Relaxed crystal structures

PbMnZrO5 (P4/nmm), relaxed in r2SCAN+U+rVV10:
{"group": "P4/nmm", "origin": 2, "cell": {"a": 5.195, "c": 8.689}, "sites": [["Pb", "2c", 0.25, 0.25, 0.3235], ["Mn", "2c", 0.25, 0.25, 0.7938], ["Zr", "2a", 0.75, 0.25, 0], ["O", "2c", 0.25, 0.25, 0.5969], ["O", "8j", 0.006, 0.006, 0.8558]]}

PbMnZrO5 (Pbam), relaxed in r2SCAN+U+rVV10:
{"group": "Pbam", "cell": {"a": 8.046, "b": 8.844, "c": 5.908}, "sites": [["Pb", "4g", 0.1482, 0.163, 0], ["Mn", "4f", 0, 0.5, 0.2447], ["Zr", "4h", 0.3754, 0.3523, 0.5], ["O", "4e", 0, 0, 0.2859], ["O", "4g", 0.1401, 0.4465, 0], ["O", "4h", 0.1413, 0.4303, 0.5], ["O", "8i", 0.3994, 0.1924, 0.2566]]}

PbMnZrO5 (P3), relaxed in r2SCAN+U+rVV10:
{"group": "P3", "cell": {"a": 5.796, "c": 31.385}, "sites": [["Pb", "1a", 0, 0, 0], ["Pb", "1a", 0, 0, 0.2567], ["Pb", "1a", 0, 0, 0.6254], ["Pb", "1b", "1/3", "2/3", 0.3315], ["Pb", "1b", "1/3", "2/3", 0.6983], ["Pb", "1b", "1/3", "2/3", 0.9566], ["Pb", "1c", "2/3", "1/3", 0.1821], ["Pb", "1c", "2/3", "1/3", 0.5484], ["Pb", "1c", "2/3", "1/3", 0.7752], ["Mn", "3d", 0, 0.501, 0.4403], ["Mn", "3d", 0.0006, 0.5008, 0.0733], ["Mn", "3d", 0.3327, 0.1658, 0.8833], ["Zr", "1a", 0, 0, 0.1458], ["Zr", "1a", 0, 0, 0.3677], ["Zr", "1a", 0, 0, 0.5132], ["Zr", "1a", 0, 0, 0.7389], ["Zr", "1b", "1/3", "2/3", 0.2179], ["Zr", "1b", "1/3", "2/3", 0.5848], ["Zr", "1b", "1/3", "2/3", 0.8106], ["Zr", "1c", "2/3", "1/3", 0.2957], ["Zr", "1c", "2/3", "1/3", 0.6618], ["O", "1a", 0, 0, 0.8529], ["O", "1b", "1/3", "2/3", 0.1037], ["O", "1b", "1/3", "2/3", 0.4705], ["O", "1c", "2/3", "1/3", 0.0419], ["O", "1c", "2/3", "1/3", 0.4101], ["O", "1c", "2/3", "1/3", 0.9147], ["O", "3d", 0, 0.4419, 0.2568], ["O", "3d", 0.001, 0.4391, 0.6236], ["O", "3d", 0.0986, 0.7779, 0.5499], ["O", "3d", 0.1002, 0.7793, 0.1828], ["O", "3d", 0.1115, 0.3459, 0.7738], ["O", "3d", 0.1514, 0.8467, 0.9153], ["O", "3d", 0.1744, 0.3565, 0.408], ["O", "3d", 0.1801, 0.362, 0.0413], ["O", "3d", 0.3208, 0.221, 0.3308], ["O", "3d", 0.3324, 0.2276, 0.7], ["O", "3d", 0.3565, 0.1744, 0.4727], ["O", "3d", 0.3569, 0.1755, 0.1056], ["O", "3d", 0.5087, 0.4852, 0.851]]}

PbMnZrO5 (C2/m), relaxed in r2SCAN+U+rVV10:
{"group": "C2/m", "cell": {"a": 10.554, "b": 5.863, "c": 20.822, "beta": 91.97}, "sites": [["Pb", "4i", 0.1235, 0, 0.4326], ["Pb", "4i", 0.1709, 0, 0.8332], ["Pb", "4i", 0.493, 0, 0.8869], ["Mn", "4e", 0.25, 0.25, 0], ["Mn", "8j", 0.0858, 0.2502, 0.2784], ["Zr", "2a", 0, 0, 0], ["Zr", "2d", 0, 0.5, 0.5], ["Zr", "4i", 0.1832, 0, 0.6032], ["Zr", "4i", 0.3386, 0, 0.2842], ["O", "4i", 0.0177, 0, 0.3277], ["O", "4i", 0.1606, 0, 0.2317], ["O", "4i", 0.1783, 0, 0.0487], ["O", "4i", 0.3173, 0, 0.9534], ["O", "4i", 0.3232, 0, 0.5448], ["O", "4i", 0.3471, 0, 0.7685], ["O", "4i", 0.4807, 0, 0.6738], ["O", "8j", 0.0662, 0.2357, 0.5605], ["O", "8j", 0.0666, 0.2617, 0.772], ["O", "8j", 0.0982, 0.2385, 0.9472], ["O", "8j", 0.2386, 0.2467, 0.3324]]}

PbMnZrO5 (R-3), relaxed in r2SCAN+U+rVV10:
{"group": "R-3", "cell": {"a": 5.725, "c": 41.313}, "sites": [["Mn", "9e", 0.5, 0, 0], ["Mn", "3b", 0, 0, 0.5], ["Zr", "6c", 0, 0, 0.0551], ["Zr", "6c", 0, 0, 0.7776], ["Pb", "6c", 0, 0, 0.4204], ["Pb", "6c", 0, 0, 0.1403], ["O", "6c", 0, 0, 0.6899], ["O", "18f", 0.1759, 0.8216, 0.0247], ["O", "18f", 0.7906, 0.6774, 0.0844], ["O", "18f", 0.532, 0.9805, 0.14]]}

PbMnO3 (R-3c), relaxed in r2SCAN+U+rVV10:
{"group": "R-3c", "cell": {"a": 5.474, "c": 13.227}, "sites": [["Pb", "6a", 0, 0, 0.25], ["Mn", "6b", 0, 0, 0], ["O", "18e", 0.4473, 0, 0.25]]}

PbMnZrO5 (R-3), relaxed in r2SCAN+U+rVV10:
{"group": "R-3", "cell": {"a": 5.719, "c": 82.767}, "sites": [["Zr", "3a", 0, 0, 0], ["Zr", "3b", 0, 0, 0.5], ["Zr", "6c", 0, 0, 0.0544], ["Zr", "6c", 0, 0, 0.4156], ["Zr", "6c", 0, 0, 0.1378], ["Mn", "18f", 0.5005, 0.0005, 0.0268], ["Mn", "6c", 0, 0, 0.7767], ["Pb", "6c", 0, 0, 0.7368], ["Pb", "6c", 0, 0, 0.0968], ["Pb", "6c", 0, 0, 0.4568], ["Pb", "6c", 0, 0, 0.8163], ["O", "6c", 0, 0, 0.682], ["O", "6c", 0, 0, 0.3716], ["O", "18f", 0.1739, 0.8272, 0.0147], ["O", "18f", 0.824, 0.1797, 0.0392], ["O", "18f", 0.21, 0.3229, 0.069], ["O", "18f", 0.467, 0.0189, 0.0968], ["O", "18f", 0.8666, 0.6464, 0.1233], ["O", "18f", 0.1135, 0.336, 0.1516]]}

PbMnZrO5 (R3), relaxed in r2SCAN+U+rVV10:
{"group": "R3", "cell": {"a": 5.718, "c": 41.409}, "sites": [["Mn", "9b", 0.5004, 0.0007, 0], ["Mn", "3a", 0, 0, 0.7745], ["Zr", "3a", 0, 0, 0.0561], ["Zr", "3a", 0, 0, 0.4965], ["Zr", "3a", 0, 0, 0.2224], ["Zr", "3a", 0, 0, 0.9439], ["Pb", "3a", 0, 0, 0.4143], ["Pb", "3a", 0, 0, 0.1353], ["Pb", "3a", 0, 0, 0.855], ["Pb", "3a", 0, 0, 0.583], ["O", "3a", 0, 0, 0.6897], ["O", "3a", 0, 0, 0.3103], ["O", "9b", 0.1759, 0.8218, 0.025], ["O", "9b", 0.8244, 0.1794, 0.9753], ["O", "9b", 0.8003, 0.6602, 0.0831], ["O", "9b", 0.5443, 0.0191, 0.1345], ["O", "9b", 0.1156, 0.3351, 0.1923], ["O", "9b", 0.8887, 0.657, 0.2494]]}

PbMnZrO5 (P3m1), relaxed in r2SCAN+U+rVV10:
{"group": "P3m1", "cell": {"a": 7.136, "c": 17.254}, "sites": [["Pb", "1a", 0, 0, 0], ["Pb", "1b", "1/3", "2/3", 0.3187], ["Pb", "3d", 0.1766, 0.8234, 0.1531], ["Pb", "3d", 0.4979, 0.5021, 0.4684], ["Mn", "1a", 0, 0, 0.4758], ["Mn", "1c", "2/3", "1/3", 0.1383], ["Mn", "3d", 0.5021, 0.4979, 0.9776], ["Mn", "3d", 0.8329, 0.1671, 0.3083], ["Zr", "1b", "1/3", "2/3", 0.8165], ["Zr", "1c", "2/3", "1/3", 0.6439], ["Zr", "3d", 0.1705, 0.8295, 0.6518], ["Zr", "3d", 0.8346, 0.1654, 0.824], ["O", "1a", 0, 0, 0.8743], ["O", "1b", "1/3", "2/3", 0.6968], ["O", "1c", "2/3", "1/3", 0.5163], ["O", "1c", "2/3", "1/3", 0.7795], ["O", "3d", 0.1217, 0.8783, 0.541], ["O", "3d", 0.1292, 0.8708, 0.2856], ["O", "3d", 0.1634, 0.8366, 0.7832], ["O", "3d", 0.2037, 0.7963, 0.992], ["O", "3d", 0.4881, 0.5119, 0.8667], ["O", "3d", 0.5026, 0.4974, 0.6159], ["O", "3d", 0.5385, 0.4615, 0.0802], ["O", "3d", 0.5388, 0.4612, 0.3265], ["O", "3d", 0.7994, 0.2006, 0.9509], ["O", "3d", 0.8014, 0.1986, 0.1976], ["O", "3d", 0.8496, 0.1504, 0.6934], ["O", "3d", 0.8678, 0.1322, 0.4153]]}

PbMnO3 (Fd-3m), relaxed in r2SCAN+U+rVV10:
{"group": "Fd-3m", "origin": 2, "cell": {"a": 9.938}, "sites": [["Pb", "16c", 0, 0, 0], ["Mn", "16d", 0.5, 0.5, 0.5], ["O", "48f", 0.4296, 0.125, 0.125]]}

PbMnZrO5 (R32), relaxed in r2SCAN+U+rVV10:
{"group": "R32", "cell": {"a": 5.723, "c": 82.622}, "sites": [["Pb", "3a", 0, 0, 0], ["Pb", "3b", 0, 0, 0.5], ["Pb", "6c", 0, 0, 0.4183], ["Pb", "6c", 0, 0, 0.7781], ["Pb", "6c", 0, 0, 0.1379], ["Zr", "6c", 0, 0, 0.6799], ["Zr", "6c", 0, 0, 0.7356], ["Zr", "6c", 0, 0, 0.0969], ["Zr", "6c", 0, 0, 0.8186], ["Mn", "18f", 0.1665, 0.3335, 0.0414], ["Mn", "6c", 0, 0, 0.4582], ["O", "9d", 0.4498, 0, 0], ["O", "9e", 0.4511, 0, 0.5], ["O", "6c", 0, 0, 0.3632], ["O", "6c", 0, 0, 0.053], ["O", "18f", 0.8423, 0.1535, 0.0289], ["O", "18f", 0.4907, 0.5113, 0.0537], ["O", "18f", 0.8764, 0.6561, 0.0836], ["O", "18f", 0.1347, 0.3517, 0.1115], ["O", "18f", 0.533, 0.982, 0.1379]]}

PbMnZrO5 (P42/nmc), relaxed in r2SCAN+U+rVV10:
{"group": "P4_2/nmc", "origin": 2, "cell": {"a": 7.149, "c": 14.985}, "sites": [["Pb", "8g", 0.25, 0.5007, 0.1778], ["Mn", "8g", 0.25, 0.5036, 0.834], ["Zr", "8g", 0.25, 0.52, 0.5149], ["O", "4c", 0.75, 0.25, 0.1154], ["O", "4c", 0.75, 0.25, 0.5598], ["O", "4d", 0.25, 0.25, 0.0814], ["O", "4d", 0.25, 0.25, 0.2939], ["O", "8f", 0.5618, 0.4382, 0.25], ["O", "16h", 0.0322, 0.0616, 0.4227]]}
